Relaxed structures: amorphous Ge31Sb7Te32Se30

A learned potential made each cell by melting and quenching, and DFT then relaxed it at 0 K.

A cell of the glass, with its volume free (Ge30Sb6Se29Te31), relaxed in r2SCAN+rVV10:
96
Lattice="14.5252 0 0 0 14.5252 0 0 0 14.5252" pbc="T T T"
Se 2.693 7.088 0.018
Ge 10.103 14.232 0.033
Te 8.812 11.779 0.065
Te 12.451 5.782 0.357
Se 1.476 3.795 0.618
Te 7.608 5.199 0.677
Ge 3.467 9.089 1
Ge 6.818 2.851 1.296
Ge 10.727 3.293 1.406
Se 11.623 9.56 1.428
Se 6.005 13.239 1.613
Ge 4.591 0.75 1.755
Te 12.795 1.513 1.765
Ge 11.092 11.927 1.758
Sb 4.57 5.905 1.94
Se 5.569 8.405 1.866
Te 8.805 1.345 1.993
Ge 0.721 7.514 2.125
Te 2.172 14.485 2.207
Se 1.88 9.681 2.629
Ge 0.519 3.836 2.923
Se 5.134 2.708 3.081
Se 10.172 7.061 3.34
Sb 7.259 12.134 3.596
Te 13.858 12.241 3.613
Ge 11.561 8.989 3.703
Te 2.27 5.935 3.773
Te 1.826 1.76 4.259
Te 6.363 6.439 4.353
Te 13.825 8.01 4.521
Te 4.967 10.81 4.733
Se 9.322 3.683 4.852
Se 10.678 14.407 4.911
Ge 10.587 5.688 5.198
Se 10.444 10.476 5.202
Ge 11.902 12.403 5.254
Te 6.776 14.366 5.259
Se 12.826 4.783 5.366
Ge 7.262 4.472 5.761
Ge 0.414 11.601 5.998
Ge 4.814 8.263 6.151
Ge 1.125 9.098 6.161
Se 2.144 13.261 6.283
Te 5.584 2.609 6.515
Ge 8.993 14.189 6.596
Te 1.354 3.896 6.867
Ge 4.037 12.016 6.921
Se 10.612 7.043 7.151
Sb 13.447 2.471 7.32
Te 7.219 8.582 7.313
Se 13.134 12.677 7.266
Ge 12.724 5.966 7.506
Se 9.206 12.104 7.726
Se 8.152 4.848 8.089
Se 9.335 1.424 8.189
Te 0.006 7.694 8.24
Te 3.294 9.858 8.218
Te 4.103 5.919 8.357
Ge 7.252 2.593 8.496
Se 5.059 13.589 8.454
Ge 6.562 6.614 8.837
Sb 2.616 2.709 9.115
Se 12.56 4.176 9.077
Te 0.454 0.853 9.257
Te 12.763 11.192 10.108
Sb 10.29 12.679 10.055
Te 5.237 10.058 10.21
Ge 4.451 12.514 10.546
Se 6.335 2.193 10.579
Te 8.719 10.433 10.77
Ge 7.397 14.495 10.785
Te 1.911 8.218 10.931
Te 1.825 12.39 10.937
Ge 3.617 6.112 11.002
Te 12.179 7.435 11.129
Te 7.4 7.195 11.25
Te 1.782 4.243 11.343
Ge 13.545 0.428 11.682
Se 9.658 4.473 11.964
Se 5.573 13.671 12.271
Se 9.622 0.813 12.407
Se 13.002 2.837 12.459
Ge 2.026 10.315 12.538
Ge 12.373 10.708 12.649
Te 5.687 5.588 12.708
Sb 14.39 6.801 12.82
Ge 10.775 6.313 13.002
Ge 9.962 9.994 13.041
Se 1.018 0.523 13.153
Ge 10.654 2.836 13.382
Se 9.115 7.871 13.871
Te 14.383 9.559 13.998
Se 3.811 10.877 13.986
Te 12.627 12.847 14.15
Se 5.389 1.785 14.236
Ge 14.426 2.21 14.373

A cell of the glass, with its volume free (Ge31Sb8Se30Te32), relaxed in r2SCAN+rVV10:
101
Lattice="14.6702 0 0 0 14.6702 0 0 0 14.6702" pbc="T T T"
Te 2.025 14.091 0.003
Se 5.797 0.261 0.307
Ge 2.149 11.306 0.285
Ge 5.644 2.555 0.496
Te 12.836 5.117 0.463
Te 7.109 10.383 0.59
Ge 12.508 8.159 1.028
Te 12.335 0.297 1.514
Te 3.305 2.914 1.639
Ge 10.232 7.146 1.588
Ge 0.016 13.832 1.73
Ge 3.751 0.126 2.066
Te 7.356 3.669 2.213
Te 4.99 6.853 2.153
Se 14.526 11.526 2.233
Te 10.845 4.616 2.437
Se 8.564 0.099 2.6
Ge 8.64 10.334 2.632
Te 3.964 11.301 2.565
Se 10.7 11.562 2.568
Se 8.843 8.048 3.343
Sb 4.924 4.425 3.613
Se 12.65 8.193 3.686
Te 1.36 8.655 3.69
Te 1.117 0.196 3.843
Ge 5.534 13.201 3.805
Ge 9.558 13.123 3.985
Ge 8.426 1.974 4.164
Ge 12.319 5.93 4.2
Ge 3.842 7.941 4.208
Sb 1.652 12.02 4.242
Se 7.742 11.548 4.577
Te 12.185 2.075 4.726
Te 14.474 4.556 4.654
Se 6.061 1.775 5.204
Se 7.201 5.412 5.424
Ge 0.712 6.845 5.533
Se 5.234 9.185 5.648
Te 13.517 10.848 5.659
Se 4.185 12.774 5.84
Te 11.193 14.058 5.819
Te 3.203 6.031 5.986
Se 10.972 5.856 6.183
Te 2.431 1.822 6.621
Ge 11.205 3.521 6.6
Ge 6.581 3.502 6.955
Te 11.238 11.403 7.076
Se 9.105 2.431 7.189
Sb 4.851 0.181 7.272
Te 8.551 8.987 7.355
Ge 3.892 8.364 7.547
Ge 0.702 10.036 7.473
Te 14.393 14.159 7.476
Sb 8.108 6.251 7.713
Te 14.308 7.552 7.738
Te 7.69 13.571 7.77
Ge 3.854 3.642 7.977
Se 12.104 3.473 8.842
Te 5.492 6.496 8.996
Ge 1.226 0.954 9.18
Ge 9.918 2.771 9.443
Te 1.771 4.519 9.379
Sb 12.776 12.97 9.406
Se 3.204 13.84 9.403
Te 4.991 10.524 9.507
Se 13.965 10.559 9.532
Se 5.4 2.423 9.766
Ge 6.851 12.425 9.878
Ge 8.721 9.03 9.966
Te 9.848 0.404 10.502
Ge 6.322 8.501 10.485
Se 8.641 4.323 10.789
Se 10.418 7.614 10.779
Ge 4.357 0.634 10.931
Se 2.137 8.446 11.005
Te 9.059 11.395 10.959
Sb 1.307 11.652 11.056
Te 14.587 14.079 11.495
Sb 3.308 4.211 11.688
Ge 11.916 9.388 11.884
Te 6.2 13.82 12.026
Te 13.142 2.721 12.072
Ge 7.62 2.424 12.2
Se 13.36 7.344 12.338
Se 2.839 1.727 12.395
Ge 11.112 1.202 12.666
Se 5.659 7.811 12.692
Ge 3.624 9.014 12.817
Sb 10.64 4.999 12.93
Ge 0.61 8.565 12.86
Se 3.909 11.327 13.059
Se 14.6 10.85 13.164
Se 6.12 4.039 13.393
Ge 8.701 9.041 13.464
Te 1.272 4.886 13.605
Se 9.712 2.721 14.013
Te 11.162 13.685 14.069
Se 10.946 9.823 14.254
Se 8.801 6.46 14.397
Ge 14.404 2.838 14.469
Se 2.24 8.143 14.598

A cell of the glass, with its volume free (Ge31Sb6Se30Te32), relaxed in r2SCAN+rVV10:
99
Lattice="14.6213 0 0 0 14.6213 0 0 0 14.6213" pbc="T T T"
Te 3.714 13.153 0.002
Se 9.92 8.11 0.463
Te 5.964 6.43 0.63
Se 7.186 14.214 0.895
Ge 7.65 8.402 1.149
Te 11.497 13.391 1.168
Se 2.132 6.806 1.407
Ge 13.338 2.091 1.823
Ge 9.609 2.532 1.954
Te 10.109 5.092 1.964
Sb 6.991 11.884 2.056
Te 1.279 1.08 2.417
Ge 4.261 7.188 2.43
Ge 2.331 10.168 2.429
Ge 9.599 12.294 2.584
Se 7.393 2.816 2.939
Se 13.739 4.274 2.884
Se 4.535 9.489 2.999
Ge 7.078 0.522 3.11
Ge 11.284 0.82 3.102
Te 0.755 8.169 3.132
Te 2.794 3.535 3.542
Se 7.592 8.024 3.479
Sb 13.495 11.538 3.509
Te 10.824 10.233 3.583
Te 1.955 12.253 3.943
Te 4.88 14.367 4.242
Ge 10.307 4.943 4.544
Te 9.014 14.032 4.509
Ge 0.124 0.97 4.737
Te 4.371 5.858 4.76
Ge 13.479 3.124 4.925
Te 11.98 6.888 5.177
Te 12.988 13.695 5.245
Ge 3.88 1.906 5.298
Ge 8.982 8.993 5.33
Se 11.153 2.797 5.361
Se 13.994 9.855 5.57
Se 8.25 5.121 5.668
Te 7.007 10.721 5.876
Sb 2.057 6.881 6.196
Te 1.882 0.823 6.637
Sb 1.282 11.314 6.576
Se 5.318 3.088 6.742
Te 3.424 9.389 6.74
Se 14.484 4.112 6.852
Se 10.38 12.117 7.14
Ge 9.143 6.798 7.254
Ge 12.779 5.727 7.359
Se 7.491 0.224 7.729
Ge 8.261 11.354 8.007
Te 4.344 13.321 8.127
Te 6.59 6.696 8.289
Se 14.002 7.54 8.436
Se 13.399 13.928 8.528
Te 2.983 5.534 8.573
Ge 5.568 1.522 8.723
Te 10.814 4.901 8.772
Sb 10.039 1.284 9.034
Ge 6.791 13.008 9.131
Ge 11.544 12.559 9.152
Se 9.088 9.601 9.348
Ge 3.249 9.091 9.541
Ge 0.84 6.238 9.793
Ge 7.03 8.61 9.945
Se 12.458 10.549 10.058
Se 5.312 10.185 10.294
Te 1.66 11.175 10.344
Ge 2.965 13.414 10.379
Te 7.851 2.25 10.537
Te 1.612 1.076 10.574
Se 10.012 13.679 10.556
Ge 13.741 0.236 10.691
Se 14.431 4.432 10.923
Sb 8.191 5.042 10.931
Te 12.021 2.216 11.027
Se 11.374 7.546 11.54
Se 6.857 13.181 11.527
Ge 3.815 3.072 11.552
Te 1.25 7.741 11.972
Te 5.624 5.062 12.103
Se 7.667 7.889 12.197
Ge 4.623 13.822 12.208
Ge 12.257 11.266 12.322
Ge 9.773 8.852 12.834
Se 9.927 11.253 12.824
Te 13.877 13.247 12.762
Se 5.081 1.425 12.916
Ge 13.306 7.81 12.925
Ge 0.701 5.255 12.997
Te 10.07 4.641 13.083
Ge 11.526 0.809 13.43
Te 2.61 3.865 13.924
Te 9.065 2.218 13.974
Se 13.262 2.506 14.115
Se 13.168 9.843 14.07
Se 13.556 6.026 14.452
Se 6.924 10.386 14.596
Te 1.921 11.036 14.58

A cell of the glass, with its volume free (Ge31Sb8Se30Te32), relaxed in r2SCAN+rVV10:
101
Lattice="14.7796 0 0 0 14.7796 0 0 0 14.7796" pbc="T T T"
Ge 0.895 3.959 0.158
Sb 9.816 11.858 0.176
Te 7.152 2.901 0.316
Se 8.351 14.292 0.393
Te 1.565 6.478 0.516
Sb 1.529 1.171 0.684
Ge 3.956 5.529 0.918
Se 12.261 12.564 0.851
Ge 11.828 0.091 1.066
Se 1.037 13.234 1.132
Te 12.422 6.506 1.502
Sb 5.862 13.303 1.501
Ge 5.081 2.019 1.559
Te 13.433 3.961 1.662
Te 5.715 7.24 1.838
Ge 9.655 0.48 2.171
Se 3.61 3.687 2.435
Te 9.007 2.996 2.456
Se 7.359 11.412 2.536
Se 13.345 0.961 2.714
Se 0.746 9.088 3.002
Te 3.527 11.701 3.026
Ge 0.071 13.951 3.139
Ge 13.7 7.652 3.438
Te 5.794 0.471 3.537
Te 11.96 9.613 3.664
Ge 2.21 7.174 3.75
Sb 9.239 9.057 3.939
Ge 5.754 10.933 4.233
Ge 6.31 6.647 4.339
Te 9.635 13.822 4.318
Te 8.967 6.284 4.441
Se 13.785 12.279 4.388
Se 1.623 0.422 4.469
Te 11.206 3.101 4.893
Te 0.076 6.093 5.15
Te 4.81 4.79 5.405
Ge 5.587 8.763 5.43
Sb 3.007 13.239 5.372
Se 3.215 8.759 5.606
Sb 11.589 0.473 5.803
Se 6.331 12.506 5.939
Ge 0.686 12.028 6.069
Se 9.788 10.305 6.175
Se 0.287 9.746 6.726
Te 10.981 6.554 6.865
Ge 7.744 10.975 7.161
Te 1.922 3.678 7.306
Ge 13.769 3.774 7.504
Ge 10.839 3.89 7.489
Se 8.356 3.763 7.666
Ge 5.134 5.873 7.756
Se 7.271 6.941 7.888
Sb 5.992 9.214 8.025
Te 2.941 7.438 8.08
Se 6.247 0.685 8.273
Te 0.038 13.196 8.351
Te 10.603 0.614 8.524
Ge 1.631 1.071 8.501
Te 13.342 6.509 8.491
Ge 14.596 10.678 8.863
Ge 8.316 1.786 8.966
Se 8.459 12.31 8.989
Te 12.078 10.185 9.103
Se 4.421 12.161 9.053
Te 13.924 1.778 9.264
Se 5.307 4.241 9.494
Ge 6.417 13.445 9.456
Ge 2.977 3.86 9.695
Se 1.311 9.73 10.495
Te 2.002 6.135 10.624
Ge 11.793 6.482 10.641
Te 9.726 8.174 10.624
Te 2.904 1.625 11.031
Se 11.064 4.244 10.956
Se 5.822 7.506 11.043
Ge 8.611 4.862 11.249
Ge 4.638 11.769 11.414
Ge 12.045 11.086 11.524
Te 8.102 2.156 11.55
Se 13.837 12.677 11.718
Se 6.211 13.521 11.853
Te 9.864 12.281 12.155
Ge 3.989 6.656 12.313
Ge 5.329 9.491 12.281
Se 13.323 7.097 12.38
Ge 0.698 11.086 12.37
Te 14.587 3.775 12.457
Sb 0.342 1.002 12.687
Ge 12.648 9.251 13.084
Te 2.763 12.486 13.102
Ge 9.095 8.063 13.164
Te 12.075 1.055 13.419
Se 4.691 4.734 13.531
Se 3.413 8.651 13.482
Ge 12.058 3.817 13.663
Te 8.768 5.649 13.927
Te 7.238 9.778 14.01
Se 14.614 9.898 14.261
Se 3.953 0.929 14.527
Se 10.813 9.069 14.637

A cell of the glass, with its volume free (Ge31Sb6Se30Te32), relaxed in r2SCAN+rVV10:
99
Lattice="14.6526 0 0 0 14.6526 0 0 0 14.6526" pbc="T T T"
Te 5.185 10.825 0.027
Se 7.362 1.756 0.497
Te 0.752 0.895 0.571
Se 11.033 0.863 0.613
Te 3.758 7.544 1.029
Se 11.001 8.472 0.983
Ge 3.603 12.784 0.997
Se 12.462 12.126 1.138
Ge 3.408 1.581 1.215
Te 0.321 5.403 1.227
Ge 2.896 5.121 1.436
Sb 9.652 6.289 1.415
Ge 6.226 6.897 1.559
Ge 11.731 2.805 1.859
Se 6.422 4.618 2.113
Se 14.322 9.237 2.088
Te 5.98 13.126 2.27
Ge 11.581 13.977 2.312
Sb 0.839 13.349 2.396
Ge 14.266 2.464 2.653
Ge 12.25 8.441 2.967
Se 3.104 10.381 3.279
Se 7.776 10.206 3.471
Te 5.967 1.009 3.603
Te 9.828 3.248 3.673
Te 3.438 3.92 3.683
Ge 6.885 8.005 3.693
Ge 0.095 5.829 3.796
Te 9.503 13.344 3.754
Te 13.424 0.11 4.012
Te 12.175 6.049 4.045
Ge 0.997 9.504 4.014
Ge 8.505 1.065 4.214
Se 2.608 14.178 4.19
Se 11.577 10.031 4.632
Se 8.761 7.042 4.923
Te 4.721 7.782 5.103
Ge 9.327 9.364 5.052
Ge 2.71 11.964 5.068
Te 0.962 3.811 5.196
Se 1.061 7.483 5.218
Se 0.475 11.201 5.596
Se 6.637 4.096 5.749
Te 12.747 3.064 6.326
Ge 5.658 6.025 6.685
Te 4.668 11.501 6.72
Te 8.853 1.219 6.873
Se 1.136 1.144 7.187
Se 8.747 10.227 7.194
Te 6.818 13.826 7.16
Te 10.715 4.361 7.78
Ge 6.87 2.961 7.892
Se 3.735 5.213 7.874
Te 11.557 7.264 7.921
Se 12.546 14.173 8.058
Ge 9.134 8.226 8.444
Ge 13.777 1.676 8.466
Ge 7.16 6.708 8.506
Te 12.393 10.269 8.457
Se 1.594 8.397 8.714
Se 1.49 12.235 8.678
Ge 2.53 14.555 8.68
Se 14.393 5.061 9.006
Sb 5.272 0.685 9.057
Ge 3.552 10.82 9.18
Ge 3.394 6.964 9.441
Se 7.851 4.673 9.493
Se 9.796 1.57 9.922
Ge 12.095 5.252 10.02
Te 5.619 8.212 10.022
Ge 11.355 14.418 10.062
Sb 14.195 11.651 10.42
Ge 10.857 10.599 10.507
Se 9.722 12.7 10.467
Te 5.048 12.788 10.631
Se 9.162 8.96 10.727
Ge 0.672 9.205 10.831
Se 2.042 0.934 10.863
Ge 12.946 2.71 10.949
Ge 0.489 5.472 11.214
Te 6.118 2.014 11.55
Se 2.828 5.936 11.497
Te 13.051 0.196 11.97
Te 13.78 7.512 12.108
Ge 3.127 13.883 12.052
Te 10.162 2.988 12.175
Se 0.039 3.538 12.508
Te 2.661 9.735 12.484
Se 12.165 10.516 12.521
Sb 8.246 0.868 12.922
Te 1.369 12.126 13.027
Sb 10.97 12.643 13.627
Se 4.293 14.615 14.029
Te 3.611 3.597 14.095
Te 7.78 7.279 14.163
Ge 6.917 12.857 14.196
Ge 6.525 3.92 14.325
Te 11.319 4.59 14.532
Te 8.851 11.092 14.497

A cell of the glass, with its volume free (Ge31Sb8Se30Te32), relaxed in r2SCAN+rVV10:
101
Lattice="14.6754 0 0 0 14.6754 0 0 0 14.6754" pbc="T T T"
Ge 12.73 8.873 0.136
Se 8.099 1.795 0.247
Se 2.341 5.467 0.455
Te 2.935 11.746 0.528
Te 9.947 5.214 0.746
Te 12.642 1.927 1.103
Se 4.318 8.189 1.073
Te 9.698 10.782 1.147
Ge 0.47 1.76 1.624
Ge 3.437 3.434 1.709
Se 5.058 0.584 1.87
Ge 6.684 4.113 2.236
Ge 4.219 13.079 2.323
Te 0.563 13.936 2.488
Sb 11.898 8.423 2.69
Te 6.548 11.844 2.654
Te 8.366 6.103 2.869
Se 10.388 14.248 2.965
Se 1.401 3.302 3.124
Se 4.63 5.348 3.114
Ge 7.134 8.979 3.157
Te 13.967 6.573 3.254
Ge 10.515 11.915 3.382
Ge 1.904 7.503 3.623
Te 12.929 10.926 3.619
Te 2.603 13.676 4.286
Se 9.453 2.756 4.378
Se 4.99 8.372 4.365
Ge 9.556 0.452 5.034
Te 1.576 9.898 5.069
Ge 6.97 12.53 5.129
Se 7.162 0.209 5.354
Ge 4.24 4.878 5.424
Ge 9.142 11.413 5.383
Te 8.514 8.971 5.533
Te 3.958 2.306 5.645
Se 10.678 6.042 5.769
Te 13.294 14.217 5.849
Se 13.068 3.296 5.945
Te 2.011 6.053 5.961
Ge 4.158 9.837 5.972
Ge 10.747 3.702 6.143
Sb 13.243 5.931 6.311
Se 4.989 12.063 6.411
Te 12.634 9.337 6.839
Te 6.357 5.633 6.853
Ge 10.94 14.403 6.98
Ge 6.654 2.757 7.131
Se 10.026 12.174 7.426
Sb 0.707 9.053 7.657
Te 2.209 14.501 8.138
Ge 3.212 2.29 8.161
Se 1.664 11.393 8.335
Ge 14.166 14.549 8.294
Te 9.457 3.028 8.361
Te 4.038 9.035 8.537
Se 1.4 3.777 8.713
Ge 4.698 6.499 8.794
Ge 11.791 8.15 9.008
Te 9.209 7.83 9.132
Se 5.286 2.568 9.272
Te 12.658 5.746 9.278
Sb 7.756 10.268 9.277
Ge 10.714 0.715 9.353
Te 13.141 1.909 9.539
Se 13.274 12.758 9.607
Ge 2.716 5.327 9.972
Se 5.551 13.066 10.085
Ge 0.568 11.6 10.613
Se 6.084 6.529 10.786
Te 1.604 7.509 10.978
Te 12.344 9.683 11.049
Se 7.931 1.047 11.121
Te 9.366 11.658 11.153
Te 8.698 4.769 11.319
Ge 6.582 8.872 11.303
Te 1.658 14.052 11.289
Ge 7.438 13.392 11.424
Se 3.524 3.954 11.79
Se 4.514 9.815 12.168
Ge 4.2 13.288 12.281
Te 10.843 3.51 12.509
Se 4.736 1.059 12.718
Ge 14.339 6.887 12.653
Sb 11.709 7.503 12.67
Se 14.245 4.458 12.802
Ge 9.391 1.382 12.964
Sb 13.118 0.877 13.113
Se 10.874 14.212 13.135
Ge 1.748 3.908 13.4
Te 8.061 8.444 13.474
Ge 8.103 5.806 13.641
Te 0.02 13.226 13.563
Sb 4.227 6.684 13.686
Se 7.113 13.006 13.81
Se 1.884 1.715 14.327
Ge 6.186 0.445 14.428
Se 0.378 8.373 14.428
Te 12.048 11.393 14.418
Se 6.047 4.77 14.453
Sb 5.33 10.29 14.595
